Relaxed structures: Pm-3m NdCd(110) on Pmc21 InGaN2(100) [wurtzite (11-20)]

3 cells of NdCd(110) on 2 of InGaN2(100), with [1-10] along [001]; the film is strained by +2.0% and +0.8% in the plane and −1.5% along its normal. The learned potential PET-MAD placed the film on the substrate, for up to three pairs of terminations. DFT then relaxed up to 6 Å on each side of the interface, with the rest of the substrate held and the rest of the film rigid, and the same atoms of each slab alone.

The interface (15 Cd, 28 Ga, 28 In, 56 N and 15 Nd atoms), relaxed in r2SCAN+rVV10:
142
Lattice="5.4497 0 0 0 11.697 0 0 0 50.4" pbc="T T F"
N 1.891 2.066 7.517
N 4.616 3.784 7.513
N 1.891 7.915 7.517
N 4.616 9.632 7.513
Ga 0.09 2.215 7.84
Ga 2.816 3.635 7.839
Ga 0.09 8.063 7.84
Ga 2.816 9.484 7.839
In 2.705 0.974 9.152
In 5.43 4.876 9.15
In 2.705 6.823 9.152
In 5.43 10.724 9.15
N 4.872 1.088 9.257
N 2.149 4.763 9.257
N 4.872 6.936 9.257
N 2.149 10.611 9.257
Ga 0.01 2.002 10.93
N 1.956 2.067 10.879
Ga 2.736 3.847 10.929
N 4.682 3.783 10.877
Ga 0.01 7.85 10.93
N 1.956 7.915 10.879
N 4.682 9.631 10.877
Ga 2.736 9.695 10.929
In 2.726 1.012 12.564
N 4.896 1.078 12.564
In 0.001 4.837 12.564
N 2.172 4.771 12.564
In 2.726 6.86 12.564
N 4.896 6.926 12.564
N 2.172 10.619 12.564
In 0.001 10.685 12.564
Ga 0.007 1.987 14.235
N 1.951 2.085 14.235
N 4.676 3.763 14.235
Ga 2.732 3.862 14.235
Ga 0.007 7.835 14.235
N 1.951 7.934 14.235
N 4.676 9.612 14.235
Ga 2.732 9.71 14.235
In 2.726 1.012 15.906
N 4.896 1.078 15.906
In 0.001 4.837 15.906
N 2.172 4.771 15.906
In 2.726 6.86 15.906
N 4.896 6.926 15.906
N 2.172 10.619 15.906
In 0.001 10.685 15.906
Ga 0.007 1.987 17.576
N 1.951 2.085 17.576
N 4.676 3.763 17.576
Ga 2.732 3.862 17.576
Ga 0.007 7.835 17.576
N 1.951 7.934 17.576
N 4.676 9.612 17.576
Ga 2.732 9.71 17.576
In 2.726 1.012 19.247
N 4.896 1.078 19.247
In 0.001 4.837 19.247
N 2.172 4.771 19.247
In 2.726 6.86 19.247
N 4.896 6.926 19.247
N 2.172 10.619 19.247
In 0.001 10.685 19.247
Ga 0.007 1.987 20.917
N 1.951 2.085 20.917
N 4.676 3.763 20.917
Ga 2.732 3.862 20.917
Ga 0.007 7.835 20.917
N 1.951 7.934 20.917
N 4.676 9.612 20.917
Ga 2.732 9.71 20.917
In 2.726 1.012 22.588
N 4.896 1.078 22.588
In 0.001 4.837 22.588
N 2.172 4.771 22.588
In 2.726 6.86 22.588
N 4.896 6.926 22.588
N 2.172 10.619 22.588
In 0.001 10.685 22.588
Ga 0.007 1.987 24.259
N 1.951 2.085 24.259
N 4.676 3.763 24.259
Ga 2.732 3.862 24.259
Ga 0.007 7.835 24.259
N 1.951 7.934 24.259
N 4.676 9.612 24.259
Ga 2.732 9.71 24.259
In 2.717 1.014 25.943
N 4.886 1.062 25.894
N 2.151 4.786 25.886
In 5.436 4.865 25.926
N 4.883 6.955 25.937
N 2.161 10.624 25.881
In 2.707 6.868 25.965
In 5.443 10.674 25.951
Ga 5.43 1.992 27.526
Ga 2.713 9.717 27.515
N 1.927 2.1 27.613
N 4.63 3.76 27.561
Ga 2.688 3.89 27.554
Ga 5.427 7.836 27.624
N 1.934 7.941 27.665
N 4.659 9.629 27.665
N 2.104 10.714 29.049
N 2.061 4.83 29.111
N 4.858 1.131 29.165
In 5.34 4.714 29.324
N 4.859 6.92 29.261
In 2.647 1.124 29.366
In 2.615 6.867 29.432
In 5.379 10.711 29.394
Nd 2.603 9.739 30.971
Nd 5.249 2.1 31.194
Cd 2.692 4.325 31.288
Nd 5.289 6.904 31.48
Cd 2.506 1.045 32.247
Cd 5.336 10.702 32.428
Nd 2.601 6.876 34.24
Cd 5.362 5.009 34.434
Cd 5.337 8.723 34.433
Cd 5.38 1.197 34.475
Nd 2.63 3.255 34.469
Nd 2.634 10.77 34.533
Cd 2.605 1.074 37.122
Nd 5.33 3.023 37.122
Cd 2.605 4.973 37.122
Nd 5.33 6.922 37.122
Cd 2.605 8.872 37.122
Nd 5.33 10.821 37.122
Nd 2.601 3.018 39.804
Nd 2.601 6.917 39.804
Nd 2.601 10.816 39.804
Cd 5.329 1.078 40.073
Cd 5.329 4.977 40.073
Cd 5.329 8.876 40.073
Cd 2.61 1.075 42.475
Cd 2.61 4.973 42.475
Cd 2.61 8.873 42.475
Nd 5.334 3.027 42.727
Nd 5.334 6.926 42.727
Nd 5.334 10.825 42.727

The strained slab of Pm-3m NdCd(110) alone (15 Cd and 15 Nd atoms), relaxed in r2SCAN+rVV10:
30
Lattice="5.4497 0 0 0 11.697 0 0 0 25.6" pbc="T T F"
Cd 2.584 1.05 7.526
Cd 2.584 4.949 7.526
Cd 2.584 8.848 7.526
Nd 5.308 2.999 7.608
Nd 5.308 6.898 7.608
Nd 5.308 10.797 7.608
Nd 2.578 3 10.118
Nd 2.578 6.899 10.118
Nd 2.579 10.798 10.118
Cd 5.304 1.05 10.163
Cd 5.304 4.949 10.163
Cd 5.304 8.848 10.163
Cd 2.583 1.05 12.791
Nd 5.308 3 12.791
Cd 2.583 4.949 12.791
Nd 5.308 6.899 12.791
Cd 2.583 8.848 12.791
Nd 5.308 10.798 12.791
Nd 2.578 2.995 15.472
Nd 2.578 6.894 15.472
Nd 2.578 10.793 15.472
Cd 5.307 1.055 15.742
Cd 5.307 4.954 15.742
Cd 5.307 8.853 15.742
Cd 2.587 1.051 18.143
Cd 2.587 4.95 18.143
Cd 2.587 8.849 18.143
Nd 5.312 3.003 18.395
Nd 5.312 6.902 18.395
Nd 5.312 10.801 18.395

The interface (15 Cd, 28 Ga, 28 In, 56 N and 15 Nd atoms), relaxed in r2SCAN+rVV10:
142
Lattice="5.4497 0 0 0 11.697 0 0 0 50.4" pbc="T T F"
N 4.89 1.085 7.69
N 2.165 4.765 7.691
N 4.89 6.934 7.69
N 2.165 10.613 7.691
In 2.839 0.889 7.799
In 0.112 4.96 7.796
In 2.839 6.738 7.799
In 0.112 10.808 7.796
Ga 0.002 1.978 9.308
N 1.946 2.096 9.3
N 4.671 3.754 9.298
Ga 2.727 3.872 9.307
Ga 0.002 7.827 9.308
N 1.946 7.945 9.3
N 4.671 9.603 9.298
Ga 2.727 9.72 9.307
In 2.729 1.014 11.007
N 4.904 1.08 11.007
In 0.004 4.834 11.007
N 2.178 4.769 11.008
In 2.729 6.862 11.007
N 4.904 6.928 11.007
N 2.178 10.617 11.008
In 0.004 10.683 11.007
Ga 0.007 1.987 12.667
N 1.951 2.085 12.667
N 4.676 3.763 12.667
Ga 2.732 3.862 12.667
Ga 0.007 7.835 12.667
N 1.951 7.934 12.667
N 4.676 9.612 12.667
Ga 2.732 9.71 12.667
In 2.726 1.012 14.338
N 4.896 1.078 14.338
In 0.001 4.837 14.338
N 2.172 4.771 14.338
In 2.726 6.86 14.338
N 4.896 6.926 14.338
N 2.172 10.619 14.338
In 0.001 10.685 14.338
Ga 0.007 1.987 16.008
N 1.951 2.085 16.008
N 4.676 3.763 16.008
Ga 2.732 3.862 16.008
Ga 0.007 7.835 16.008
N 1.951 7.934 16.008
N 4.676 9.612 16.008
Ga 2.732 9.71 16.008
In 2.726 1.012 17.679
N 4.896 1.078 17.679
In 0.001 4.837 17.679
N 2.172 4.771 17.679
In 2.726 6.86 17.679
N 4.896 6.926 17.679
N 2.172 10.619 17.679
In 0.001 10.685 17.679
Ga 0.007 1.987 19.35
N 1.951 2.085 19.35
N 4.676 3.763 19.35
Ga 2.732 3.862 19.35
Ga 0.007 7.835 19.35
N 1.951 7.934 19.35
N 4.676 9.612 19.35
Ga 2.732 9.71 19.35
In 2.726 1.012 21.02
N 4.896 1.078 21.02
In 0.001 4.837 21.02
N 2.172 4.771 21.02
In 2.726 6.86 21.02
N 4.896 6.926 21.02
N 2.172 10.619 21.02
In 0.001 10.685 21.02
Ga 0.007 1.987 22.691
N 1.951 2.085 22.691
N 4.676 3.763 22.691
Ga 2.732 3.862 22.691
Ga 0.007 7.835 22.691
N 1.951 7.934 22.691
N 4.676 9.612 22.691
Ga 2.732 9.71 22.691
In 2.726 1.012 24.361
N 4.896 1.078 24.361
In 0.001 4.837 24.361
N 2.172 4.771 24.361
In 2.726 6.86 24.361
N 4.896 6.926 24.361
N 2.172 10.619 24.361
In 0.001 10.685 24.361
Ga 0.013 1.962 26.037
N 4.677 3.738 26.038
Ga 2.734 3.811 25.967
Ga 0.012 7.863 26.007
N 1.95 7.978 26.003
Ga 2.734 9.745 26.015
N 1.962 2.041 26.083
N 4.682 9.646 26.088
N 2.112 4.811 27.505
In 2.741 6.862 27.618
N 4.899 6.916 27.627
N 4.897 1.077 27.722
In 5.396 4.825 27.729
N 2.132 10.663 27.661
In 5.408 10.659 27.848
In 2.71 1.074 27.867
Ga 2.587 4.13 29.205
Ga 2.628 9.649 29.235
N 1.967 7.853 29.319
Ga 0.017 2.011 29.371
Ga 0.046 7.7 29.36
N 4.629 3.831 29.492
N 1.999 2.237 29.562
N 4.612 9.535 29.586
Cd 0.597 5.164 31.089
Nd 3.174 7.122 31.188
Nd 3.997 11.143 31.305
Nd 3.564 3.132 31.558
Cd 1.103 1.203 31.71
Cd 1.248 9.664 31.685
Nd 0.64 7.232 33.999
Cd 3.39 9.158 34.071
Cd 3.369 1.324 34.232
Nd 0.683 3.408 34.224
Cd 3.389 5.331 34.197
Nd 0.675 11.17 34.301
Cd 0.736 1.379 36.822
Nd 3.461 3.329 36.822
Cd 0.736 5.278 36.822
Nd 3.461 7.228 36.822
Cd 0.736 9.177 36.822
Nd 3.461 11.127 36.822
Nd 0.731 3.323 39.504
Nd 0.731 7.222 39.504
Nd 0.731 11.121 39.504
Cd 3.46 1.383 39.774
Cd 3.46 5.282 39.774
Cd 3.46 9.181 39.774
Cd 0.74 1.38 42.175
Cd 0.74 5.279 42.175
Cd 0.74 9.178 42.175
Nd 3.465 3.332 42.427
Nd 3.465 7.231 42.427
Nd 3.465 11.13 42.427
